Relaxed structures from a DFT study of Ta on Ga's site in GaAl7N8 (Cm)

They can include metastable forms and reference structures, such as a clean host or a free molecule. Learned potentials proposed many of the starting structures, and made any amorphous part.

A periodic cell (Al56Ga7N64Ta, charge -2, atomic moments summing to 2.3 μB), relaxed in r2SCAN:
128
Lattice="-10.0192 -6.2314 0.0014 10.0192 -6.2314 -0.0014 -0.0004 -6.2314 10.7936" pbc="T T T"
N -1.93 -9.329 0.005
Al -4.996 -6.231 0.003
N 3.125 -6.231 0.004
Al 5.072 -6.231 -0.001
N -1.93 -3.134 0.005
N 7.801 -6.231 0.058
Al -2.528 -10.882 0.911
Al 2.518 -10.905 0.923
Al -7.501 -7.789 0.925
Al -2.495 -7.787 0.901
N 0.602 -7.843 0.899
Al 2.497 -7.794 0.893
N 5.587 -7.788 0.943
Al 7.491 -7.812 0.91
N -4.391 -7.748 0.928
N -4.391 -4.714 0.927
Al -2.495 -4.676 0.901
Al 2.497 -4.669 0.893
N 5.586 -4.674 0.943
N 0.602 -4.62 0.9
N 0.685 -10.826 1.035
N 0.685 -1.637 1.035
Al 0.007 -14.026 2.724
N -1.901 -10.897 2.708
Al 0.007 -10.9 2.725
N 3.138 -10.912 2.721
N -6.881 -7.783 2.723
Al -4.995 -7.786 2.706
N -1.898 -7.795 2.698
Al 0.008 -7.804 2.683
N 3.091 -7.787 2.705
Al 4.989 -7.792 2.703
N 8.118 -7.798 2.707
Al -4.995 -4.677 2.706
N -1.899 -4.668 2.698
Al 0.008 -4.659 2.684
N 3.091 -4.676 2.705
Al 4.989 -4.671 2.703
Al -2.495 -12.463 3.586
N 0.592 -12.463 3.625
Al 2.494 -12.463 3.595
Al -2.513 -9.351 3.589
Al 2.508 -9.352 3.6
Al -7.511 -9.342 3.601
N -4.419 -9.349 3.6
N 0.619 -9.342 3.585
N 5.6 -9.345 3.598
Al 7.506 -9.344 3.588
N -4.368 -6.231 3.559
Al -2.473 -6.232 3.591
N 0.576 -6.231 3.593
Al 2.475 -6.231 3.597
N 5.621 -6.231 3.558
N 0.619 -3.121 3.586
N -1.904 -12.463 5.393
Al 0.004 -12.463 5.405
N 3.049 -12.463 5.396
N -6.918 -9.352 5.401
Al -5.015 -9.35 5.395
N -1.964 -9.354 5.382
Ga 10.011 -9.355 5.409
Ga -0.009 -9.339 5.409
N 3.101 -9.343 5.4
Al 5.005 -9.343 5.394
N 8.055 -9.341 5.381
Ga -5.02 -6.231 5.386
N -1.909 -6.232 5.388
Al 0.002 -6.231 5.42
N 3.038 -6.232 5.402
Ga 4.995 -6.231 5.397
Al -2.492 -14.019 6.298
N 0.614 -13.983 6.32
Al 2.508 -14.025 6.307
Al -7.537 -10.9 6.322
N -4.382 -10.874 6.307
Al -2.492 -10.907 6.298
N 0.614 -10.942 6.319
Al 2.508 -10.901 6.307
N 5.612 -10.871 6.298
Al 7.506 -10.903 6.28
N -4.408 -7.823 6.299
Al -2.513 -7.791 6.281
N 0.594 -7.774 6.324
Al 2.482 -7.794 6.32
N 5.638 -7.82 6.306
N 0.594 -4.689 6.325
N 8.081 -10.883 8.044
N -1.939 -7.812 8.045
Al -4.973 -14.036 8.089
N -1.892 -14.014 8.093
Al 0.016 -14.013 8.101
N 3.132 -14.019 8.09
N -6.843 -10.873 8.08
Al -4.973 -10.889 8.088
N -1.892 -10.913 8.093
Al 0.016 -10.912 8.1
N 3.131 -10.907 8.09
Al 5.033 -10.911 8.091
Al -4.986 -7.783 8.092
N 3.176 -7.821 8.079
Al -0.018 -17.144 8.17
Al -0.018 -7.782 8.169
N 0.839 -6.232 8.693
Al -7.389 -12.463 8.946
Al -2.48 -15.589 8.991
Al 2.514 -15.576 8.981
N 0.632 -15.538 8.968
N -4.406 -12.463 8.99
Al -2.5 -12.463 8.989
N 0.64 -12.463 8.952
Al 2.542 -12.463 8.996
N 5.608 -12.463 8.971
Al 7.565 -12.463 9.001
N 0.632 -9.388 8.968
N 5.648 -9.351 8.955
N -4.372 -9.343 8.956
Al -2.48 -9.337 8.991
Al 2.514 -9.35 8.981
Ta -0.095 -6.231 10.567
Al -0.008 -15.69 10.763
Ga -5.014 -15.569 10.789
N 3.063 -15.586 10.785
N -6.9 -12.463 10.792
N -1.955 -12.463 10.787
Ga 0.01 -12.463 10.792
Ga -5.013 -9.356 10.789
N 3.063 -9.34 10.785
Al -0.008 -9.236 10.763

A periodic cell (Al56Ga7N64Ta, charge -1, atomic moments summing to 1.7 μB), relaxed in r2SCAN:
128
Lattice="-10.0192 -6.2314 0.0014 10.0192 -6.2314 -0.0014 -0.0004 -6.2314 10.7936" pbc="T T T"
N -1.932 -9.338 0.007
Al -5.005 -6.231 0.008
N 3.112 -6.232 0
N -1.932 -3.126 0.007
N 7.929 -6.232 0.081
Al -2.529 -10.889 0.928
Al 2.503 -10.9 0.925
Al -7.517 -7.794 0.926
N -4.402 -7.752 0.925
Al -2.506 -7.789 0.904
N 0.598 -7.832 0.903
Al 2.493 -7.79 0.897
N 5.593 -7.775 0.933
Al 7.49 -7.806 0.927
N -4.402 -4.71 0.924
Al -2.506 -4.674 0.904
Al 2.493 -4.673 0.897
N 5.593 -4.687 0.933
N 0.598 -4.63 0.903
N 0.641 -10.836 0.994
N 0.64 -1.626 0.994
Al -0.003 -14.024 2.715
N -1.906 -10.894 2.718
Al -0.003 -10.902 2.715
N 3.124 -10.911 2.713
N -6.896 -7.784 2.714
Al -5.004 -7.786 2.705
N -1.903 -7.794 2.697
Al 0.001 -7.798 2.687
N 3.094 -7.787 2.701
Al 4.993 -7.791 2.701
N 8.113 -7.802 2.717
Al -5.004 -4.677 2.705
N -1.904 -4.67 2.697
Al 0.001 -4.664 2.687
N 3.094 -4.676 2.701
Al 4.993 -4.671 2.701
Al -2.497 -12.463 3.591
N 0.589 -12.463 3.612
Al 2.489 -12.463 3.592
Al 2.508 -9.35 3.598
Al -7.511 -9.345 3.599
N -4.423 -9.347 3.596
Al -2.518 -9.346 3.594
N 0.617 -9.342 3.574
N 5.596 -9.347 3.595
Al 7.501 -9.35 3.593
N -4.378 -6.231 3.559
Al -2.483 -6.232 3.592
N 0.579 -6.231 3.592
Al 2.479 -6.232 3.591
N 5.619 -6.231 3.557
N 0.617 -3.121 3.574
N -1.903 -12.463 5.396
Al 0.003 -12.463 5.399
N 3.044 -12.463 5.391
Ga 4.995 -12.463 5.387
N -6.917 -9.347 5.397
Al -5.013 -9.346 5.393
N -1.962 -9.349 5.388
Ga -0.009 -9.345 5.397
N 3.102 -9.348 5.396
Al 5.006 -9.348 5.392
N 8.057 -9.346 5.387
Ga 10.011 -9.349 5.396
N -1.911 -6.232 5.39
Al -0.001 -6.231 5.406
N 3.043 -6.232 5.396
Ga 5.001 -6.231 5.395
Al -2.495 -14.02 6.296
N 0.611 -13.985 6.319
Al 2.507 -14.023 6.305
Al -7.526 -10.897 6.306
N -4.385 -10.871 6.306
Al -2.495 -10.907 6.296
N 0.611 -10.94 6.318
Al 2.507 -10.903 6.305
N 5.61 -10.874 6.305
Al 7.502 -10.907 6.285
N -4.409 -7.82 6.306
Al -2.518 -7.788 6.286
N 0.601 -7.77 6.317
Al 2.493 -7.797 6.305
N 5.634 -7.823 6.305
N 0.601 -4.692 6.316
Al -0.029 -17.118 8.111
N -1.9 -14.015 8.096
Al 0.007 -14.009 8.097
N 3.127 -14.019 8.091
N -6.851 -10.87 8.074
Al -4.974 -10.882 8.084
N -1.9 -10.912 8.096
Al 0.007 -10.916 8.097
N 3.127 -10.907 8.091
Al 5.03 -10.917 8.097
N 8.087 -10.887 8.055
Al -4.989 -7.777 8.098
N -1.933 -7.808 8.057
Al -0.029 -7.808 8.113
N 3.168 -7.824 8.073
Al 5.045 -7.812 8.083
N 0.849 -6.23 8.726
Al -7.343 -12.463 8.936
Al -2.489 -15.586 8.994
Al 2.507 -15.572 8.981
N 0.614 -15.549 8.97
N -4.426 -12.463 8.989
Al -2.513 -12.463 8.99
N 0.633 -12.463 8.954
Al 2.533 -12.463 8.991
N 5.627 -12.463 8.989
Al 7.576 -12.463 9.019
N 0.615 -9.377 8.97
Al 2.507 -9.354 8.981
N 5.641 -9.355 8.959
N -4.379 -9.34 8.959
Al -2.489 -9.34 8.994
Ta 0.012 -6.232 10.489
Al -0.019 -15.639 10.774
N 3.049 -15.584 10.787
Ga 4.997 -15.582 10.789
N -6.921 -12.463 10.791
N -1.965 -12.463 10.787
Ga -0.003 -12.463 10.789
Al 5.038 -12.463 10.791
Al -0.019 -9.286 10.774
N 3.049 -9.342 10.787
Ga 4.997 -9.343 10.79

A periodic cell (Al56Ga7N64Ta, charge +1, atomic moments summing to 0.7 μB), relaxed in r2SCAN:
128
Lattice="-10.0192 -6.2314 0.0014 10.0192 -6.2314 -0.0014 -0.0004 -6.2314 10.7936" pbc="T T T"
N -1.912 -9.341 0.005
N -6.998 -6.232 0.005
Al -5.031 -6.231 0.002
N 3.113 -6.232 -0.001
Al 5.015 -6.231 0.003
N 8.114 -6.234 0.028
N -1.912 -3.124 0.006
Ta -9.857 -6.238 0.051
Al -2.505 -10.89 0.929
Al 2.555 -10.86 0.932
N 0.627 -10.767 0.943
Al -7.463 -7.835 0.933
N -4.423 -7.753 0.923
Al -2.523 -7.786 0.912
N 0.615 -7.796 0.926
Al 2.508 -7.773 0.908
N 5.632 -7.754 0.925
Al 7.512 -7.807 0.928
N -4.423 -4.71 0.922
Al -2.523 -4.679 0.912
N 0.614 -4.667 0.927
Al 2.508 -4.691 0.908
N 5.632 -4.708 0.924
N 0.625 -1.699 0.948
Al -5.007 -10.908 2.706
N -1.891 -10.895 2.712
Al -0.006 -10.872 2.749
N 3.11 -10.905 2.712
Al 5.013 -10.906 2.711
N -6.909 -7.79 2.714
Al -5.006 -7.788 2.713
N -1.907 -7.791 2.701
Al -0.004 -7.782 2.702
N 3.113 -7.784 2.699
Al 5.012 -7.786 2.705
N 8.127 -7.8 2.712
N -1.907 -4.673 2.701
Al -0.005 -4.682 2.703
N 3.114 -4.68 2.699
Al 10.012 -7.823 2.753
Al -2.492 -12.463 3.603
N 0.591 -12.463 3.579
Al 2.5 -12.463 3.596
Al -7.494 -9.36 3.607
Al 7.499 -9.356 3.601
N -4.419 -9.346 3.6
Al -2.52 -9.34 3.602
N 0.629 -9.331 3.57
Al 2.525 -9.336 3.606
N 5.599 -9.348 3.599
N -4.388 -6.231 3.566
Al -2.492 -6.232 3.605
N 0.589 -6.232 3.599
Al 2.494 -6.232 3.594
N 5.638 -6.231 3.56
N 0.629 -3.134 3.572
N -1.901 -12.463 5.399
Al 0.002 -12.462 5.399
N 3.048 -12.463 5.392
Ga 5.003 -12.462 5.401
N 3.11 -9.351 5.4
N 8.06 -9.35 5.399
N -6.909 -9.343 5.402
Al -5.004 -9.347 5.402
N -1.959 -9.344 5.4
Ga -0.008 -9.345 5.4
Al 5.015 -9.346 5.401
Ga 10.011 -9.348 5.399
N -1.902 -6.231 5.405
Al 0.005 -6.231 5.395
N 3.053 -6.231 5.394
Ga 5.007 -6.231 5.395
Al -2.504 -14.017 6.303
N 0.612 -13.986 6.315
Al 2.509 -14.022 6.303
Al -7.506 -10.897 6.295
N -4.394 -10.873 6.32
Al -2.504 -10.908 6.302
N 0.612 -10.937 6.315
Al 2.508 -10.903 6.304
N 5.622 -10.873 6.323
Al 7.512 -10.911 6.305
N -4.397 -7.82 6.324
Al -2.507 -7.783 6.306
N 0.621 -7.76 6.308
Al 2.513 -7.796 6.293
N 5.625 -7.82 6.318
N 0.621 -4.702 6.307
N -1.905 -14.016 8.099
Al -0.004 -14.011 8.089
N 3.113 -14.02 8.097
Al 5.013 -14.018 8.1
N -6.899 -10.887 8.091
Al -5.001 -10.895 8.094
N -1.904 -10.91 8.099
Al -0.004 -10.914 8.089
N 3.112 -10.905 8.097
Al 5.013 -10.906 8.1
N 8.127 -10.912 8.104
Al 10.016 -10.884 8.058
N -1.891 -7.783 8.104
Al -0.003 -7.806 8.061
N 3.119 -7.806 8.09
Al 5.018 -7.798 8.092
Al -7.447 -12.462 8.941
N 0.668 -6.228 8.882
Al -2.493 -15.578 8.992
N 0.59 -15.576 8.99
Al 2.501 -15.569 8.986
N -4.44 -12.463 9.002
Al -2.526 -12.463 8.991
N 0.621 -12.462 8.956
Al 2.519 -12.463 8.993
N 5.616 -12.462 9.002
Al 7.518 -12.464 8.995
Al 2.501 -9.356 8.986
N -4.382 -9.344 8.957
Al -2.493 -9.348 8.992
N 0.59 -9.347 8.992
N 5.636 -9.35 8.956
N 3.058 -15.563 10.788
Ga 5.014 -15.568 10.786
Al -0.018 -15.498 10.777
N -1.975 -12.464 10.793
Ga -0.019 -12.463 10.786
Al -0.018 -9.43 10.778
N 3.058 -9.363 10.788
Ga 5.014 -9.358 10.787

A periodic cell (Al28Ga3N32Ta, atomic moments summing to 1.3 μB), relaxed in r2SCAN:
64
Lattice="-5.0094 -6.2314 -5.3961 5.0094 -6.2314 5.3961 -5.0098 -6.2314 5.3975" pbc="T T T"
Al -5.049 -7.82 -2.672
N -4.401 -9.363 -1.835
Al -2.51 -9.347 -1.812
N -4.448 -6.226 -1.833
Al -2.539 -6.226 -1.826
Ga -5.032 -9.357 -0.019
N -6.98 -9.331 -0.022
N -1.93 -9.342 -0.012
Al -0.034 -9.287 -0.006
N -1.992 -6.226 -0.021
Ga -0.038 -6.225 -0.024
Al -0.034 -3.165 -0.007
N -1.93 -3.11 -0.012
Al -7.522 -10.856 0.921
N -4.424 -10.937 0.917
Al -2.513 -10.911 0.886
N -4.415 -7.766 0.873
Al -2.527 -7.79 0.885
N 0.598 -7.783 0.903
Al -2.527 -4.661 0.885
N 0.597 -4.668 0.904
N 0.618 -10.717 0.989
N 0.617 -1.735 0.989
Al -5.043 -7.795 2.634
N -6.917 -14.014 2.703
Al -5.022 -14.013 2.696
N -1.933 -14.025 2.694
N -6.916 -10.9 2.703
Al -5.022 -10.901 2.696
N -1.932 -10.889 2.694
Al -0.039 -10.862 2.724
N -1.904 -7.797 2.675
Al -0.008 -7.78 2.682
N -1.904 -4.654 2.675
Al -0.008 -4.671 2.683
N -4.373 -6.226 3.38
N -4.403 -12.457 3.545
Al -2.49 -6.226 3.528
N -4.448 -15.586 3.585
Al -2.541 -15.583 3.578
Al -2.509 -12.457 3.582
N -4.447 -9.328 3.585
Al -2.54 -9.331 3.578
N 0.609 -9.32 3.561
Al 2.5 -9.335 3.584
N 0.566 -6.226 3.589
Al 2.487 -6.226 3.596
N -1.916 -12.457 5.38
Al -0.014 -12.457 5.374
N -1.971 -9.352 5.374
Ga -0.023 -9.325 5.377
Ta -4.757 -6.226 5.39
N -2.006 -6.226 5.387
Al -0.033 -6.225 5.388
N 3.056 -6.226 5.384
Al -2.523 -14.003 6.281
Al -2.523 -10.912 6.282
N 0.594 -10.917 6.269
Al -2.513 -7.828 6.317
Al 2.496 -7.772 6.282
N 0.585 -7.746 6.313
Al -0.034 -10.888 8.03
N -1.926 -14.012 8.077
N -1.926 -10.902 8.078

A periodic cell (Al56Ga7N64Ta, atomic moments summing to 1.3 μB), relaxed in r2SCAN:
128
Lattice="-10.0192 -6.2314 0.0014 10.0192 -6.2314 -0.0014 -0.0004 -6.2314 10.7936" pbc="T T T"
N -1.916 -9.333 0.001
Al -0.017 -9.29 0.009
Al -5.053 -6.231 0.001
Al 5.031 -6.231 0.001
Al -0.017 -3.174 0.009
N -1.916 -3.13 0.002
Al -2.473 -10.914 0.902
Al 2.52 -10.854 0.936
Al -7.499 -7.841 0.938
Al -2.525 -7.787 0.907
N 0.615 -7.79 0.925
Al 2.508 -7.775 0.904
N 5.642 -7.755 0.925
Al 7.546 -7.78 0.901
N -4.425 -7.749 0.921
N -4.425 -4.713 0.92
Al -2.525 -4.676 0.906
N 0.615 -4.673 0.925
Al 2.508 -4.688 0.903
N 5.642 -4.707 0.924
N 0.638 -10.718 1.011
N 0.638 -1.745 1.01
N -1.903 -10.898 2.712
Al -0.015 -10.873 2.747
N 3.118 -10.907 2.717
Al 5.01 -10.907 2.709
N -6.901 -7.788 2.718
Al -5.009 -7.786 2.711
N -1.908 -7.793 2.698
Al -0.002 -7.787 2.701
N 3.112 -7.787 2.698
Al 5.015 -7.787 2.697
N 8.116 -7.797 2.711
Al 10.005 -7.822 2.745
N -1.908 -4.671 2.697
Al -0.002 -4.676 2.701
N 3.112 -4.677 2.698
Al 5.015 -4.676 2.697
Al -2.494 -12.463 3.598
N 0.585 -12.463 3.596
Al 2.492 -12.463 3.592
Al -7.5 -9.353 3.605
N -4.421 -9.346 3.598
Al -2.522 -9.346 3.594
N 0.624 -9.329 3.584
Al 2.519 -9.342 3.604
N 5.598 -9.348 3.596
Al 7.497 -9.349 3.593
N -4.383 -6.231 3.564
Al -2.489 -6.232 3.6
N 0.588 -6.232 3.596
Al 2.493 -6.232 3.59
N 5.631 -6.231 3.561
N 0.625 -3.134 3.584
N -1.905 -12.463 5.4
Al 0 -12.463 5.403
N 3.045 -12.463 5.394
Ga 4.998 -12.462 5.395
N 3.108 -9.351 5.4
N -6.911 -9.343 5.401
Al -5.008 -9.347 5.398
N -1.966 -9.349 5.396
Ga -0.013 -9.349 5.397
Al 5.012 -9.346 5.397
N 8.054 -9.346 5.394
Ga 10.007 -9.345 5.396
N -1.906 -6.231 5.401
Al 0.003 -6.231 5.394
N 3.047 -6.232 5.394
Ga 5.001 -6.231 5.393
Al -2.508 -14.017 6.302
N 0.608 -13.987 6.324
Al 2.504 -14.023 6.305
Al -7.514 -10.896 6.296
N -4.398 -10.873 6.319
Al -2.508 -10.909 6.302
N 0.608 -10.937 6.323
Al 2.504 -10.903 6.305
N 5.617 -10.873 6.317
Al 7.507 -10.909 6.3
N -4.403 -7.82 6.318
Al -2.512 -7.785 6.301
N 0.614 -7.769 6.293
Al 2.505 -7.799 6.294
N 5.621 -7.82 6.317
N 0.614 -4.693 6.293
Al 10.004 -10.884 8.046
Al -0.015 -7.81 8.047
N -1.906 -14.013 8.098
Al -0.004 -14.015 8.1
N 3.11 -14.023 8.098
Al 5.014 -14.018 8.098
N -6.898 -10.886 8.087
Al -5.006 -10.895 8.094
N -1.906 -10.913 8.098
Al -0.004 -10.911 8.099
N 3.11 -10.903 8.098
Al 5.013 -10.907 8.099
N 8.115 -10.903 8.089
N -1.904 -7.792 8.09
N 3.121 -7.809 8.085
Al 5.013 -7.799 8.092
N 0.659 -6.232 8.78
Al -7.478 -12.463 8.929
Al -2.492 -15.579 8.992
N 0.584 -15.582 8.998
Al 2.495 -15.577 8.991
N -4.444 -12.463 9.001
Al -2.53 -12.463 8.993
N 0.622 -12.463 8.959
Al 2.522 -12.463 8.995
N 5.614 -12.462 8.993
Al 7.531 -12.463 9.003
N -4.384 -9.345 8.955
Al -2.492 -9.347 8.992
N 0.584 -9.344 8.997
Al 2.495 -9.349 8.991
N 5.635 -9.349 8.954
N 3.066 -15.562 10.785
Ga 5.015 -15.564 10.789
Ta -9.722 -12.463 10.792
N -7.013 -12.463 10.793
N -1.974 -12.463 10.79
Ga -0.018 -12.463 10.791
N 3.121 -12.463 10.791
N 8.113 -12.463 10.791
N 3.066 -9.364 10.785
Ga 5.015 -9.361 10.789

A periodic cell (Al56Ga7N64Ta, charge -1, atomic moments summing to 1.8 μB), relaxed in r2SCAN:
128
Lattice="-10.0192 -6.2314 0.0014 10.0192 -6.2314 -0.0014 -0.0004 -6.2314 10.7936" pbc="T T T"
N -1.909 -9.334 0.006
Al -0.002 -9.329 0.011
Al -5.039 -6.236 0.001
N 3.116 -6.235 0.001
Al 5.034 -6.234 0.001
N 7.997 -6.205 0.021
N -1.93 -3.136 0.005
Al -2.504 -10.893 0.916
Al 2.482 -10.888 0.916
Al -7.483 -7.837 0.941
N -4.411 -7.753 0.923
Al -2.512 -7.787 0.906
N 0.612 -7.801 0.92
Al 2.505 -7.785 0.902
N 5.623 -7.766 0.93
Al 7.536 -7.786 0.894
N -4.418 -4.719 0.922
Al -2.514 -4.677 0.903
Al 2.492 -4.678 0.895
N 5.617 -4.7 0.932
N 0.602 -4.635 0.902
N 0.612 -10.793 0.972
N 0.701 -1.754 1.107
N -1.906 -10.899 2.714
Al -0.008 -10.892 2.716
N 3.107 -10.915 2.706
N -6.876 -7.787 2.729
Al -4.992 -7.789 2.714
N -1.903 -7.795 2.7
Al 0.002 -7.793 2.698
N 3.103 -7.789 2.701
Al 5.004 -7.791 2.698
N 8.115 -7.798 2.711
Al -5.016 -4.679 2.703
N -1.903 -4.67 2.697
Al 0.003 -4.666 2.685
N 3.099 -4.679 2.698
Al 5 -4.676 2.7
Al -0.007 -14.051 2.771
Al -2.497 -12.465 3.595
N 0.589 -12.461 3.611
Al 2.493 -12.469 3.596
N -4.415 -9.354 3.601
Al 2.51 -9.35 3.598
N 5.594 -9.351 3.596
Al 7.497 -9.351 3.59
Al -7.5 -9.349 3.603
Al -2.514 -9.349 3.597
N 0.618 -9.341 3.579
N -4.376 -6.227 3.563
Al -2.481 -6.229 3.598
N 0.583 -6.234 3.594
Al 2.485 -6.234 3.592
N 5.625 -6.234 3.559
N 0.628 -3.139 3.596
N -1.908 -12.468 5.399
Al -0.001 -12.464 5.402
N 3.049 -12.465 5.397
N -1.964 -9.352 5.394
N -6.908 -9.348 5.4
Al -5.006 -9.347 5.398
Ga -0.007 -9.343 5.413
N 3.102 -9.35 5.398
Al 5.006 -9.35 5.396
N 8.049 -9.349 5.393
Ga 10.004 -9.345 5.395
Ga -5.017 -6.234 5.394
N -1.903 -6.232 5.398
Al 0.008 -6.24 5.408
N 3.042 -6.237 5.397
Ga 4.996 -6.236 5.395
Al -2.504 -14.02 6.303
N 0.613 -13.988 6.322
Al 2.51 -14.027 6.305
Al -7.512 -10.898 6.3
N -4.391 -10.877 6.311
Al -2.5 -10.911 6.302
N 0.613 -10.949 6.311
Al 2.506 -10.905 6.305
N 5.622 -10.874 6.313
Al 7.513 -10.914 6.301
N -4.4 -7.822 6.314
Al -2.504 -7.789 6.3
N 0.598 -7.771 6.335
Al 2.485 -7.8 6.31
N 5.625 -7.824 6.312
N 0.618 -4.684 6.279
Al 0.002 -17.094 8.039
N -1.902 -14.018 8.098
Al 0 -14.018 8.099
N 3.117 -14.025 8.095
N -6.871 -10.878 8.081
Al -4.989 -10.894 8.091
N -1.902 -10.919 8.095
Al 0.004 -10.932 8.087
N 3.128 -10.915 8.09
Al 5.022 -10.914 8.096
N 8.125 -10.907 8.089
Al -4.999 -7.79 8.097
N -1.921 -7.797 8.079
N 3.14 -7.813 8.085
Al 5.024 -7.803 8.092
Al -0.007 -7.789 8.178
N 0.731 -6.156 8.714
Al -7.456 -12.459 8.931
Al -2.482 -15.586 8.997
N 0.592 -15.568 8.993
Al 2.501 -15.58 8.986
N -4.431 -12.465 8.997
Al -2.521 -12.466 8.993
N 0.63 -12.478 8.953
Al 2.528 -12.466 8.994
N 5.609 -12.466 8.989
Al 7.534 -12.474 9.007
N 0.627 -9.417 8.954
Al 2.504 -9.36 8.982
N 5.647 -9.355 8.952
N -4.379 -9.346 8.957
Al -2.484 -9.346 8.995
Ta 0.131 -6.389 10.689
N 3.053 -15.578 10.786
N -6.983 -12.473 10.79
N -1.966 -12.467 10.789
Ga -0.006 -12.447 10.788
N 3.074 -9.364 10.78
Ga 5.014 -9.357 10.786
Ga -5.011 -9.346 10.792
Al -0.008 -9.28 10.756

A periodic cell (Al28Ga3N32Ta, charge -1, atomic moments summing to 1.8 μB), relaxed in r2SCAN:
64
Lattice="-5.0094 -6.2314 -5.3961 5.0094 -6.2314 5.3961 -5.0098 -6.2314 5.3975" pbc="T T T"
Al -5.052 -7.809 -2.65
N -4.403 -9.355 -1.827
Al -2.513 -9.314 -1.828
N -4.451 -6.209 -1.82
Al -2.541 -6.208 -1.849
Ta -9.699 -12.441 -0.014
Al -4.85 -12.441 -0.013
N -1.968 -12.441 -0.014
Ga -5.038 -9.365 -0.009
N -6.989 -9.341 -0.009
N -1.928 -9.299 -0.024
Al -0.04 -9.266 -0.014
N -1.997 -6.209 -0.031
Ga -0.045 -6.208 -0.026
Al -0.04 -3.152 -0.014
N -1.928 -3.12 -0.024
Al -7.537 -10.955 0.856
N -4.345 -10.894 0.933
Al -2.46 -10.871 0.897
N -4.425 -7.754 0.868
Al -2.536 -7.761 0.893
N 0.589 -7.766 0.898
Al -2.535 -4.657 0.893
N 0.589 -4.652 0.899
N 0.551 -10.684 1.008
N 0.551 -1.735 1.008
Al -5.05 -7.795 2.628
N -6.921 -13.991 2.677
Al -5.022 -13.991 2.676
N -1.928 -14.014 2.723
N -6.921 -10.889 2.677
Al -5.022 -10.889 2.677
N -1.928 -10.867 2.722
Al -0.042 -10.84 2.745
N -1.912 -7.761 2.681
Al -0.01 -7.752 2.686
N -1.912 -4.656 2.682
Al -0.01 -4.665 2.687
N -4.436 -6.209 3.344
N -4.408 -12.44 3.544
N -4.45 -15.56 3.582
Al -2.543 -15.586 3.592
Al -2.515 -12.44 3.59
N -4.45 -9.32 3.583
Al -2.543 -9.294 3.592
N 0.606 -9.294 3.568
Al 2.495 -9.334 3.569
Al -2.508 -6.208 3.648
N 0.639 -6.209 3.551
Al 2.531 -6.208 3.57
N -1.925 -12.44 5.391
Al -0.021 -12.441 5.382
N -1.979 -9.309 5.387
Ga -0.028 -9.287 5.386
N -1.667 -6.209 5.378
Al -2.532 -14.007 6.279
Al -2.532 -10.873 6.279
N 0.585 -10.896 6.264
N 0.664 -7.756 6.329
Al 2.55 -7.78 6.294
Al -2.528 -7.695 6.252
Al -0.04 -10.854 8.024
N -1.924 -14.014 8.066
N -1.924 -10.866 8.065

A periodic cell (Al28Ga3N32Ta, charge +2), relaxed in HSE06:
64
Lattice="-5.0094 -6.2314 -5.3961 5.0094 -6.2314 5.3961 -5.0098 -6.2314 5.3975" pbc="T T T"
Al -5.019 -7.804 -2.635
N -4.38 -9.355 -1.836
Al -2.486 -9.347 -1.802
N -4.414 -6.23 -1.812
Al -2.504 -6.23 -1.802
Al -2.486 -3.112 -1.802
N -6.96 -12.461 0.003
Al -5.013 -12.461 0.002
N -6.962 -9.341 -0.003
Ga -5.009 -9.346 -0.009
N -1.899 -9.348 0.001
Al -5.004 -6.23 -0.002
N -1.951 -6.23 -0.006
Ga -0.004 -6.23 -0.003
N -1.899 -3.111 0.001
Al -7.443 -10.879 0.921
N -4.402 -10.938 0.917
Al -2.526 -10.855 0.931
N 0.616 -10.861 0.922
N -4.391 -7.759 0.906
Al -2.498 -7.783 0.897
N 0.62 -7.81 0.924
Al -2.498 -4.677 0.897
N 0.619 -4.649 0.924
N 0.616 -1.598 0.922
N -6.905 -14.018 2.705
Al -5.002 -14.008 2.706
N -1.896 -14.024 2.699
N -6.905 -10.904 2.705
Al -5.002 -10.915 2.707
N -1.896 -10.898 2.699
Al -5.019 -7.834 2.652
N -1.899 -7.794 2.695
Al 0.005 -7.791 2.697
N -1.899 -4.665 2.695
Al 0.005 -4.669 2.697
Al -0.009 -10.886 2.761
N -4.384 -6.23 3.546
Al 2.473 -6.23 3.539
N -4.416 -15.579 3.595
Al -2.51 -15.581 3.594
N -4.383 -12.461 3.563
Al -2.49 -12.461 3.602
N -4.416 -9.343 3.595
Al -2.51 -9.341 3.594
N 0.63 -9.336 3.56
Al -2.421 -6.23 3.563
N 0.587 -6.23 3.603
Al -5.017 -15.513 5.378
N -1.896 -12.461 5.395
Al -5.017 -9.409 5.378
N -1.953 -9.35 5.393
Ga 0 -9.345 5.387
Ta -4.958 -6.23 5.392
N 3.116 -6.23 5.395
Al -2.498 -14.008 6.292
Al -2.498 -10.914 6.292
N 0.618 -10.932 6.302
Al -2.433 -7.812 6.317
N 0.608 -7.753 6.313
Al 2.484 -7.836 6.327
Al -0.01 -10.857 8.048
N -1.896 -14.013 8.096
N -1.896 -10.91 8.096
